Relaxed structures from a DFT study of TaC (Fm-3m)

They can include metastable forms and reference structures, such as a clean host or a free molecule. Learned potentials proposed many of the starting structures, and made any amorphous part.

A crystal (1 C and 1 Ta atoms), relaxed in rev-vdW-DF2:
2
Lattice="0 2.2317 2.2317 2.2317 0 2.2317 2.2317 2.2317 0" pbc="T T T"
Ta 0 0 0
C 2.232 2.232 2.232
